Relaxed structures: MoRu4Al3

Films of MoRu4Al3 with (100) faces were cut to different thicknesses. Each has the bulk's composition, and bare surfaces. Indices refer to the conventional cell of the ordered crystal (I4/mmm). On the cubic axes of the simpler crystal in which Al and Mo aren't told apart, (100) is of the type {110}. The in-plane lattice was held at the bulk's, and all atoms relaxed.

The (100) surface of MoRu4Al3 (I4/mmm), 4.2 Å film, relaxed in r2SCAN:
16
Lattice="4.2574 0 0 0 12.0428 0 0 0 15.1221" pbc="T T F"
Al 2.129 0 6.296
Ru 0 1.583 6.418
Ru 0 10.46 6.418
Al 2.129 3.108 6.467
Al 2.129 8.934 6.467
Ru 0 4.54 6.697
Ru 0 7.503 6.697
Mo 2.129 6.021 6.851
Mo 0 0 8.271
Ru 2.129 1.481 8.426
Ru 2.129 10.561 8.426
Al 0 2.913 8.655
Ru 2.129 4.439 8.704
Ru 2.129 7.604 8.704
Al 0 9.13 8.655
Al 0 6.021 8.826

The (100) surface of MoRu4Al3 (I4/mmm), 4.2 Å film, relaxed in PBEsol:
16
Lattice="4.2442 0 0 0 11.9998 0 0 0 15.1221" pbc="T T F"
Al 2.122 0 6.236
Ru 0 1.601 6.423
Al 2.122 3.126 6.4
Al 2.122 8.874 6.4
Ru 0 10.399 6.423
Ru 0 4.529 6.758
Ru 0 7.471 6.758
Mo 2.122 6 6.856
Mo 0 0 8.266
Ru 2.122 1.471 8.364
Ru 2.122 10.529 8.364
Al 0 2.874 8.722
Ru 2.122 4.399 8.699
Ru 2.122 7.601 8.699
Al 0 9.126 8.722
Al 0 6 8.886

The (100) surface of MoRu4Al3 (I4/mmm), 6.4 Å film, relaxed in r2SCAN:
24
Lattice="4.2574 0 0 0 12.0428 0 0 0 17.2442" pbc="T T F"
Al 2.129 3.023 6.425
Al 2.129 9.02 6.425
Al 2.129 0 6.519
Ru 0 1.531 6.545
Ru 0 10.512 6.545
Ru 0 4.505 6.579
Mo 2.129 6.021 6.575
Ru 0 7.538 6.579
Mo 0 0 8.622
Ru 2.129 1.543 8.622
Al 0 3.002 8.622
Ru 2.129 4.513 8.622
Al 0 6.021 8.622
Ru 2.129 7.529 8.622
Al 0 9.041 8.622
Ru 2.129 10.499 8.622
Al 2.129 0 10.725
Ru 0 1.531 10.699
Ru 0 4.505 10.665
Mo 2.129 6.021 10.669
Ru 0 7.538 10.665
Ru 0 10.512 10.699
Al 2.129 3.023 10.819
Al 2.129 9.02 10.819

The (100) surface of MoRu4Al3 (I4/mmm), 6.4 Å film, relaxed in PBEsol:
24
Lattice="4.2442 0 0 0 11.9998 0 0 0 17.2442" pbc="T T F"
Al 2.122 3.013 6.392
Al 2.122 8.987 6.392
Al 2.122 0 6.513
Ru 0 1.53 6.556
Ru 0 4.493 6.588
Mo 2.122 6 6.602
Ru 0 7.507 6.588
Ru 0 10.47 6.556
Mo 0 0 8.622
Ru 2.122 1.543 8.622
Al 0 2.985 8.622
Ru 2.122 4.477 8.622
Al 0 6 8.622
Ru 2.122 7.523 8.622
Al 0 9.015 8.622
Ru 2.122 10.457 8.622
Mo 2.122 6 10.642
Al 2.122 0 10.731
Ru 0 1.53 10.688
Ru 0 4.493 10.656
Ru 0 7.507 10.656
Ru 0 10.47 10.688
Al 2.122 3.013 10.853
Al 2.122 8.987 10.853

The (100) surface of MoRu4Al3 (I4/mmm), 8.5 Å film, relaxed in r2SCAN:
32
Lattice="4.2574 0 0 0 12.0428 0 0 0 19.3663" pbc="T T F"
Al 2.129 0 6.437
Al 2.129 3.054 6.447
Al 2.129 8.988 6.447
Ru 0 1.578 6.529
Ru 0 10.465 6.529
Ru 0 4.509 6.589
Mo 2.129 6.021 6.626
Ru 0 7.534 6.589
Mo 0 0 8.445
Ru 2.129 1.525 8.605
Al 0 3.041 8.636
Ru 2.129 4.524 8.643
Ru 2.129 7.519 8.643
Al 0 9.002 8.636
Ru 2.129 10.518 8.605
Al 0 6.021 8.686
Al 2.129 0 10.68
Ru 0 1.497 10.723
Al 2.129 2.98 10.73
Al 2.129 9.062 10.73
Ru 0 10.545 10.723
Ru 0 4.496 10.761
Ru 0 7.547 10.761
Mo 2.129 6.021 10.922
Mo 0 0 12.74
Ru 2.129 1.512 12.778
Ru 2.129 4.443 12.838
Ru 2.129 7.6 12.838
Ru 2.129 10.531 12.778
Al 0 2.967 12.919
Al 0 6.021 12.929
Al 0 9.076 12.919

The (100) surface of MoRu4Al3 (I4/mmm), 8.5 Å film, relaxed in PBEsol:
32
Lattice="4.2442 0 0 0 11.9998 0 0 0 19.3663" pbc="T T F"
Al 2.122 0 6.429
Al 2.122 3.057 6.418
Al 2.122 8.943 6.418
Ru 0 1.585 6.544
Ru 0 10.415 6.544
Ru 0 4.499 6.61
Mo 2.122 6 6.641
Ru 0 7.5 6.61
Mo 0 0 8.434
Ru 2.122 1.523 8.603
Al 0 3.028 8.646
Ru 2.122 4.506 8.647
Ru 2.122 7.494 8.647
Al 0 8.972 8.646
Ru 2.122 10.476 8.603
Al 0 6 8.703
Al 2.122 0 10.664
Ru 0 1.494 10.719
Al 2.122 2.972 10.72
Al 2.122 9.028 10.72
Ru 0 10.506 10.719
Ru 0 4.476 10.763
Ru 0 7.523 10.763
Mo 2.122 6 10.932
Mo 0 0 12.726
Ru 2.122 1.501 12.757
Ru 2.122 4.415 12.822
Ru 2.122 7.585 12.822
Ru 2.122 10.499 12.757
Al 0 2.943 12.948
Al 0 6 12.938
Al 0 9.057 12.948

The (100) surface of MoRu4Al3 (I4/mmm), 10.6 Å film, relaxed in r2SCAN:
40
Lattice="4.2574 0 0 0 12.0428 0 0 0 21.4884" pbc="T T F"
Al 2.129 3.04 6.433
Al 2.129 9.003 6.433
Al 2.129 0 6.457
Ru 0 1.56 6.527
Ru 0 10.483 6.527
Ru 0 4.499 6.596
Mo 2.129 6.021 6.575
Ru 0 7.544 6.596
Mo 0 0 8.496
Ru 2.129 1.518 8.608
Ru 2.129 4.513 8.631
Al 0 6.021 8.646
Ru 2.129 7.53 8.631
Ru 2.129 10.524 8.608
Al 0 3.004 8.65
Al 0 9.039 8.65
Al 2.129 0 10.744
Ru 0 1.488 10.744
Al 2.129 2.941 10.744
Ru 0 4.502 10.744
Mo 2.129 6.021 10.744
Ru 0 7.541 10.744
Al 2.129 9.101 10.744
Ru 0 10.555 10.744
Al 0 3.004 12.838
Al 0 6.021 12.843
Al 0 9.039 12.838
Ru 2.129 1.518 12.88
Ru 2.129 4.513 12.857
Ru 2.129 7.53 12.857
Ru 2.129 10.524 12.88
Mo 0 0 12.993
Ru 0 4.499 14.892
Mo 2.129 6.021 14.913
Ru 0 7.544 14.892
Al 2.129 0 15.031
Ru 0 1.56 14.961
Ru 0 10.483 14.961
Al 2.129 3.04 15.056
Al 2.129 9.003 15.056

The (100) surface of MoRu4Al3 (I4/mmm), 10.6 Å film, relaxed in PBEsol:
40
Lattice="4.2442 0 0 0 11.9998 0 0 0 21.4884" pbc="T T F"
Al 2.122 3.041 6.405
Al 2.122 8.959 6.405
Al 2.122 0 6.45
Ru 0 1.566 6.548
Ru 0 10.434 6.548
Ru 0 4.486 6.62
Mo 2.122 6 6.598
Ru 0 7.514 6.62
Mo 0 0 8.487
Ru 2.122 1.514 8.613
Ru 2.122 4.489 8.64
Ru 2.122 7.511 8.64
Ru 2.122 10.486 8.613
Al 0 2.987 8.662
Al 0 6 8.66
Al 0 9.013 8.662
Al 2.122 0 10.744
Ru 0 1.476 10.744
Al 2.122 2.929 10.744
Ru 0 4.482 10.744
Mo 2.122 6 10.744
Ru 0 7.518 10.744
Al 2.122 9.07 10.744
Ru 0 10.524 10.744
Al 0 2.987 12.826
Ru 2.122 4.489 12.849
Al 0 6 12.829
Ru 2.122 7.511 12.849
Al 0 9.013 12.826
Ru 2.122 1.514 12.875
Ru 2.122 10.486 12.875
Mo 0 0 13.002
Ru 0 1.566 14.941
Ru 0 4.486 14.869
Mo 2.122 6 14.89
Ru 0 7.514 14.869
Ru 0 10.434 14.941
Al 2.122 0 15.038
Al 2.122 3.041 15.083
Al 2.122 8.959 15.083
